Relaxed structures: P63/mmc MoTe2(0001) on Fm-3m Rb2SnCl6(111)

4 cells of MoTe2(0001) on 1 of Rb2SnCl6(111), with [2-1-10] along [10-1]; the film is strained by −0.1% and −0.1% in the plane and +0.1% along its normal. The learned potential PET-MAD placed the film on the substrate, for up to three pairs of terminations. DFT then relaxed up to 6 Å on each side of the interface, with the rest of the substrate held and the rest of the film rigid, and the same atoms of each slab alone.

The interface (24 Cl, 16 Mo, 8 Rb, 4 Sn and 32 Te atoms), relaxed in r2SCAN+rVV10:
84
Lattice="7.087 0 0 -3.5435 6.1376 0 0 0 61.44" pbc="T T F"
Cl 1.737 1.01 6.507
Cl 5.344 1.005 6.512
Cl 3.543 4.129 6.505
Rb 0 4.092 6.674
Sn 0.002 0 7.886
Cl -0.003 1.983 9.335
Cl -1.826 5.146 9.336
Cl 1.827 5.145 9.333
Rb 3.544 2.048 9.405
Rb 0 0 12.278
Cl 3.544 0.051 12.314
Cl 1.816 3.043 12.314
Cl 5.271 3.043 12.314
Sn 3.543 2.046 13.725
Cl 1.816 1.048 15.135
Cl 5.271 1.048 15.135
Cl 3.544 4.041 15.135
Rb 0 4.092 15.171
Rb 3.543 2.046 18.065
Cl 0 2.097 18.101
Cl -1.728 5.089 18.101
Cl 1.728 5.089 18.101
Sn 0 4.092 19.511
Cl -1.728 3.094 20.922
Cl 1.728 3.094 20.922
Cl 0 6.087 20.922
Rb 0 0 20.958
Rb -0.003 4.093 23.839
Cl 1.715 0.992 23.885
Cl 5.363 0.994 23.89
Cl 3.537 4.153 23.891
Sn 7.084 0.003 25.334
Rb 3.541 2.049 26.574
Cl 0 2.024 26.696
Cl -1.797 5.132 26.698
Cl 1.794 5.133 26.702
Te 0.002 0.034 30.052
Te 3.545 0.036 30.062
Te -1.772 3.102 30.062
Te 1.774 3.102 30.062
Mo 0.001 2.075 31.85
Mo -1.774 5.151 31.849
Mo 1.777 5.151 31.849
Mo 3.545 2.08 31.858
Te 0.001 0.034 33.648
Te 3.545 0.032 33.645
Te -1.768 3.104 33.645
Te 1.771 3.104 33.646
Te 0.002 2.082 37.151
Te 3.545 2.082 37.151
Te -1.77 5.151 37.151
Te 1.774 5.151 37.151
Mo 0.002 0.036 38.948
Mo 3.545 0.036 38.948
Mo -1.77 3.105 38.948
Mo 1.774 3.105 38.948
Te 0.002 2.082 40.744
Te 3.545 2.082 40.744
Te -1.77 5.151 40.744
Te 1.774 5.151 40.744
Te 0.002 0.036 44.276
Te 3.545 0.036 44.276
Te -1.77 3.105 44.276
Te 1.774 3.105 44.276
Mo 0.002 2.082 46.073
Mo 3.545 2.082 46.073
Mo -1.77 5.151 46.073
Mo 1.774 5.151 46.073
Te 0.002 0.036 47.87
Te 3.545 0.036 47.87
Te -1.77 3.105 47.87
Te 1.774 3.105 47.87
Te -0.003 2.082 51.373
Te 3.54 2.082 51.373
Te -1.775 5.151 51.373
Te 1.768 5.151 51.373
Mo -0.005 0.036 53.169
Mo 3.539 0.036 53.169
Mo -1.777 3.105 53.169
Mo 1.767 3.105 53.169
Te -0.003 2.082 54.959
Te 3.54 2.082 54.959
Te -1.775 5.151 54.959
Te 1.769 5.151 54.959

The strained slab of P63/mmc MoTe2(0001) alone (16 Mo and 32 Te atoms), relaxed in r2SCAN+rVV10:
48
Lattice="7.087 0 0 -3.5435 6.1376 0 0 0 38.4" pbc="T T F"
Te 0.008 0.041 6.761
Te 3.551 0.041 6.761
Te -1.764 3.11 6.761
Te 1.78 3.11 6.761
Mo 0.007 2.087 8.552
Mo 3.55 2.087 8.552
Mo -1.765 5.156 8.552
Mo 1.779 5.156 8.552
Te 0.008 0.041 10.346
Te 3.551 0.041 10.346
Te -1.764 3.11 10.346
Te 1.78 3.11 10.346
Te 0.001 2.09 13.831
Te 3.545 2.09 13.831
Te -1.77 5.159 13.831
Te 1.773 5.159 13.831
Mo 0.001 0.044 15.627
Mo 3.545 0.044 15.627
Mo -1.77 3.113 15.627
Mo 1.773 3.113 15.627
Te 0.001 2.09 17.424
Te 3.545 2.09 17.424
Te -1.77 5.159 17.424
Te 1.773 5.159 17.424
Te 0.001 0.044 20.956
Te 3.545 0.044 20.956
Te -1.77 3.113 20.956
Te 1.773 3.113 20.956
Mo 0.001 2.09 22.753
Mo 3.545 2.09 22.753
Mo -1.77 5.159 22.753
Mo 1.773 5.159 22.753
Te 0.001 0.044 24.55
Te 3.545 0.044 24.55
Te -1.77 3.113 24.55
Te 1.773 3.113 24.55
Te -0.004 2.09 28.053
Te 3.539 2.09 28.053
Te -1.776 5.159 28.053
Te 1.768 5.159 28.053
Mo -0.006 0.044 29.849
Mo 3.538 0.044 29.849
Mo -1.777 3.113 29.849
Mo 1.766 3.113 29.849
Te -0.004 2.09 31.639
Te 3.54 2.09 31.639
Te -1.775 5.159 31.639
Te 1.768 5.159 31.639
